Relaxed structures: P63/mmc Ru(0001) on Fm-3m LiH(100)

6 cells of Ru(0001) on 5 of LiH(100), with [11-20] along [011]; the film is strained by +4.5% and +0.6% in the plane and −1.1% along its normal. The learned potential PET-MAD placed the film on the substrate, for up to three pairs of terminations. DFT then relaxed up to 6 Å on each side of the interface, with the rest of the substrate held and the rest of the film rigid, and the same atoms of each slab alone.

The interface (H45Li45Ru36), relaxed in r2SCAN+rVV10:
126
Lattice="2.822 0 0 0 14.1102 0 0 0 43.2" pbc="T T F"
H 1.411 1.412 7.42
H 1.411 4.234 7.42
H 1.411 7.056 7.42
H 1.411 9.878 7.42
H 1.411 12.7 7.42
Li 2.821 -0.001 7.483
Li 2.821 2.821 7.483
Li 2.821 5.643 7.483
Li 2.821 8.465 7.483
Li 2.821 11.287 7.483
H 0.001 0.001 9.406
Li 1.409 1.412 9.403
H 0.001 2.823 9.406
Li 1.409 4.234 9.403
H 0.001 5.645 9.406
Li 1.409 7.056 9.403
H 0.001 8.467 9.406
Li 1.409 9.878 9.403
H 0.001 11.289 9.406
Li 1.409 12.7 9.403
Li 0 0 11.385
H 1.411 1.411 11.385
Li 0 2.822 11.385
H 1.411 4.233 11.385
Li 0 5.644 11.385
H 1.411 7.055 11.385
Li 0 8.466 11.385
H 1.411 9.877 11.385
Li 0 11.288 11.385
H 1.411 12.699 11.385
H 0 0 13.38
Li 1.411 1.411 13.38
H 0 2.822 13.38
Li 1.411 4.233 13.38
H 0 5.644 13.38
Li 1.411 7.055 13.38
H 0 8.466 13.38
Li 1.411 9.877 13.38
H 0 11.288 13.38
Li 1.411 12.699 13.38
Li 0 0 15.376
H 1.411 1.411 15.376
Li 0 2.822 15.376
H 1.411 4.233 15.376
Li 0 5.644 15.376
H 1.411 7.055 15.376
Li 0 8.466 15.376
H 1.411 9.877 15.376
Li 0 11.288 15.376
H 1.411 12.699 15.376
H 0 0 17.371
Li 1.411 1.411 17.371
H 0 2.822 17.371
Li 1.411 4.233 17.371
H 0 5.644 17.371
Li 1.411 7.055 17.371
H 0 8.466 17.371
Li 1.411 9.877 17.371
H 0 11.288 17.371
Li 1.411 12.699 17.371
Li 0.033 5.653 19.338
H 1.448 7.055 19.348
Li 0.035 8.458 19.335
Li 2.815 0 19.397
H 1.401 1.413 19.404
Li 2.809 2.828 19.368
H 1.421 4.24 19.361
H 1.422 9.871 19.356
Li 2.809 11.284 19.364
H 1.4 12.7 19.402
Li 1.442 4.286 21.317
H 0.082 5.674 21.334
Li 1.499 7.059 21.318
H 0.09 8.443 21.33
Li 1.449 9.828 21.305
Li 1.368 1.46 21.395
H 2.756 2.873 21.379
H 2.755 11.239 21.367
Li 1.363 12.645 21.394
H 0.048 0.001 21.494
Li 2.452 2.932 23.349
Li 0.247 5.68 23.296
Li 0.295 8.458 23.294
Li 2.444 11.18 23.339
Li 0.608 14.097 23.469
H 1.017 1.885 23.645
H 1.767 4.55 23.567
H 1.3 7.057 23.565
H 1.792 9.562 23.557
H 1.012 12.199 23.622
Ru 0.901 7.053 25.344
Ru 2.099 9.46 25.345
Ru 0.849 2.236 25.399
Ru 2.101 4.65 25.355
Ru 0.856 11.882 25.383
Ru 2.185 14.108 25.555
Ru 0.755 3.941 27.397
Ru 2.243 6.288 27.376
Ru 0.755 8.657 27.369
Ru 2.221 11.003 27.402
Ru 2.23 1.605 27.485
Ru 0.781 13.365 27.519
Ru 0.803 2.405 29.533
Ru 2.197 4.742 29.501
Ru 0.806 7.083 29.486
Ru 2.193 9.427 29.497
Ru 0.801 11.766 29.517
Ru 2.203 0.046 29.558
Ru 2.204 1.606 31.632
Ru 0.793 3.958 31.632
Ru 2.204 6.31 31.632
Ru 0.793 8.661 31.632
Ru 2.204 11.013 31.632
Ru 0.793 13.365 31.632
Ru 2.204 0.021 33.757
Ru 0.793 2.373 33.757
Ru 2.204 4.724 33.757
Ru 0.793 7.076 33.757
Ru 2.204 9.428 33.757
Ru 0.793 11.78 33.757
Ru 2.204 1.613 35.781
Ru 0.793 3.965 35.781
Ru 2.204 6.316 35.781
Ru 0.793 8.668 35.781
Ru 2.204 11.02 35.781
Ru 0.793 13.371 35.781

The strained slab of P63/mmc Ru(0001) alone (Ru36), relaxed in r2SCAN+rVV10:
36
Lattice="2.822 0 0 0 14.1102 0 0 0 24" pbc="T T F"
Ru 2.217 0.029 6.827
Ru 0.806 2.38 6.827
Ru 2.217 4.732 6.827
Ru 0.806 7.084 6.827
Ru 2.217 9.435 6.827
Ru 0.806 11.787 6.827
Ru 2.217 1.612 8.831
Ru 0.806 3.964 8.831
Ru 2.217 6.315 8.831
Ru 0.806 8.667 8.831
Ru 2.217 11.019 8.831
Ru 0.806 13.37 8.831
Ru 2.217 0.036 10.931
Ru 0.806 2.387 10.931
Ru 2.217 4.739 10.931
Ru 0.806 7.091 10.931
Ru 2.217 9.443 10.931
Ru 0.806 11.794 10.931
Ru 2.217 1.607 13.043
Ru 0.806 3.959 13.043
Ru 2.217 6.31 13.043
Ru 0.806 8.662 13.043
Ru 2.217 11.014 13.043
Ru 0.806 13.366 13.043
Ru 2.216 0.022 15.168
Ru 0.805 2.373 15.168
Ru 2.216 4.725 15.168
Ru 0.805 7.077 15.168
Ru 2.216 9.429 15.168
Ru 0.805 11.78 15.168
Ru 2.216 1.614 17.192
Ru 0.805 3.965 17.192
Ru 2.216 6.317 17.192
Ru 0.805 8.669 17.192
Ru 2.216 11.02 17.192
Ru 0.805 13.372 17.192
